Relaxed structures: In0.125Al0.6875Ga0.1875N/In0.125Ga0.875N on GaN(0001)

Each layer is strained to the substrate's lattice, and an alloy is one quasirandom cell.

A superlattice of the two layers (Al15Ga25In8N48), relaxed in r2SCAN:
96
Lattice="6.364 0 0 -3.182 5.5114 0 0 0 31.2171" pbc="T T T"
N 1.699 0.951 0.499
N 4.665 0.798 0.602
N 3.037 3.636 0.58
N 0.115 3.736 0.737
In -0.004 1.782 1.34
Ga 3.175 1.824 1.278
Al 1.59 4.587 1.327
In -1.635 4.592 1.373
N 3.189 1.794 3.276
N 1.579 4.624 3.251
N 0.014 1.832 3.479
N -1.547 4.622 3.49
Al 4.774 0.912 3.93
Ga 3.171 3.664 3.935
Al 1.614 0.935 3.985
Al 0.036 3.683 3.952
N 4.772 0.917 5.82
N 0.062 3.664 5.832
N 1.615 0.972 5.856
N 3.148 3.652 5.865
Al 0.004 1.841 6.408
Al 3.204 1.839 6.434
Ga -1.576 4.593 6.427
Al 1.602 4.606 6.426
N -0.004 1.84 8.301
N 3.208 1.848 8.301
N 1.608 4.608 8.289
N -1.588 4.591 8.372
Al 1.611 0.942 8.851
Al 4.771 0.914 8.893
Al 0.033 3.683 8.869
Al 3.166 3.671 8.896
N 1.69 0.993 10.69
N 0.143 3.747 10.716
N 4.698 0.834 10.779
N 3.058 3.651 10.78
Al 1.589 4.597 11.449
In 0.008 1.848 11.53
Ga 3.187 1.843 11.452
In -1.582 4.599 11.482
N 3.183 1.808 13.43
N 1.558 4.617 13.383
N -1.557 4.619 13.604
N 0.007 1.848 13.67
Al 1.628 0.928 14.118
Al 4.745 0.906 14.065
Al 0.022 3.713 14.122
Ga 3.164 3.672 14.086
N 4.662 0.866 15.931
N 1.707 0.888 15.971
N 3.178 3.669 16.044
N 0.019 3.796 15.99
Ga -1.588 4.617 16.646
In -0.007 1.827 16.671
Ga 3.192 1.831 16.699
Ga 1.601 4.618 16.674
N -1.681 4.656 18.592
N 1.686 4.66 18.609
N 3.188 1.836 18.677
N -0.001 1.738 18.773
Ga 1.598 0.908 19.348
Ga 3.187 3.688 19.298
Ga 4.769 0.91 19.363
In 0 3.711 19.382
N 1.593 0.903 21.311
N 4.765 0.904 21.32
N 3.18 3.673 21.271
N -0.004 3.669 21.488
Ga 3.176 1.838 21.936
Ga -0.002 1.808 21.988
Ga -1.617 4.59 21.989
Ga 1.611 4.588 21.989
N -0.007 1.822 23.945
N 3.171 1.842 23.881
N -1.617 4.587 23.925
N 1.601 4.585 23.924
Ga 1.602 0.909 24.545
Ga 4.744 0.91 24.533
Ga -0.009 3.683 24.534
Ga 3.175 3.659 24.568
N 1.677 0.867 26.472
N 4.656 0.867 26.453
N 3.17 3.657 26.517
N -0.016 3.775 26.48
Ga -1.614 4.595 27.149
Ga 1.585 4.6 27.133
In -0.021 1.818 27.196
Ga 3.173 1.827 27.175
N 3.18 1.838 29.145
N -1.707 4.639 29.101
N 1.674 4.65 29.069
N -0.029 1.728 29.301
Ga 1.602 0.91 29.808
Ga 3.149 3.675 29.807
Ga 4.732 0.886 29.857
In -0.003 3.716 29.87

A superlattice of the two layers (Al17Ga26In5N48), relaxed in r2SCAN:
96
Lattice="6.364 0 0 -3.182 5.5114 0 0 0 31.2171" pbc="T T T"
N -0.002 1.815 0.732
N 3.181 1.785 0.692
N -1.568 4.609 0.731
N 1.565 4.611 0.722
Al 1.588 0.915 1.311
Al 4.773 0.913 1.31
Al 0 3.66 1.288
Ga 3.179 3.659 1.313
N 4.77 0.915 3.209
N 1.592 0.954 3.208
N 0.033 3.645 3.191
N 3.147 3.645 3.252
Al -0.006 1.831 3.808
Al 3.186 1.826 3.813
Ga -1.589 4.584 3.826
Al 1.586 4.591 3.8
N -0.011 1.83 5.714
N 3.19 1.835 5.7
N 1.593 4.593 5.686
N -1.598 4.582 5.783
Al 1.602 0.929 6.279
Al 4.757 0.901 6.301
Al 0.021 3.675 6.293
Al 3.154 3.659 6.313
N 1.683 0.978 8.129
N 4.688 0.822 8.204
N 3.053 3.642 8.221
N 0.131 3.741 8.152
Ga 3.181 1.829 8.901
Al 1.579 4.59 8.896
In -0.003 1.836 8.966
In -1.587 4.591 8.952
N 3.181 1.793 10.903
N 1.548 4.616 10.854
N 0.002 1.839 11.111
N -1.551 4.616 11.095
Al 1.61 0.934 11.605
Al 4.756 0.907 11.558
Al 0.023 3.686 11.608
Ga 3.157 3.664 11.552
N 4.757 0.916 13.466
N 1.614 0.974 13.484
N 3.139 3.646 13.506
N 0.053 3.666 13.504
Al 0.001 1.823 14.049
Al 3.189 1.835 14.108
Ga -1.598 4.608 14.073
Al 1.606 4.611 14.092
N -0.001 1.733 15.935
N 3.188 1.84 16.019
N -1.676 4.65 16.008
N 1.685 4.655 15.963
Ga 1.581 0.928 16.677
Ga 4.788 0.922 16.678
In 0.012 3.667 16.723
Ga 3.179 3.686 16.679
N 1.585 0.929 18.662
N 4.78 0.926 18.662
N 3.18 3.684 18.654
N 0.002 3.678 18.842
Ga 3.183 1.848 19.304
Ga 0 1.825 19.378
Ga -1.611 4.609 19.351
Ga 1.612 4.609 19.358
N 0 1.836 21.344
N 3.182 1.852 21.269
N -1.607 4.601 21.307
N 1.607 4.602 21.311
Ga 1.613 0.921 21.945
Ga 4.751 0.922 21.946
Ga -0.001 3.7 21.937
Ga 3.183 3.673 21.968
N 1.693 0.877 23.883
N 4.67 0.878 23.884
N 3.182 3.668 23.943
N -0.001 3.787 23.896
In 0 1.831 24.624
Ga 3.181 1.833 24.617
Ga -1.597 4.61 24.58
Ga 1.596 4.61 24.579
N -1.683 4.651 26.542
N 1.682 4.651 26.542
N 3.181 1.834 26.619
N -0.001 1.738 26.733
Ga 1.598 0.903 27.312
Ga 4.764 0.904 27.311
Ga 3.181 3.684 27.261
In 0 3.711 27.354
N 1.595 0.898 29.289
N 4.765 0.899 29.286
N 3.181 3.668 29.266
N -0.003 3.664 29.469
Ga 3.18 1.825 29.939
Ga -0.003 1.8 29.972
Ga -1.611 4.59 29.99
Ga 1.607 4.591 29.987
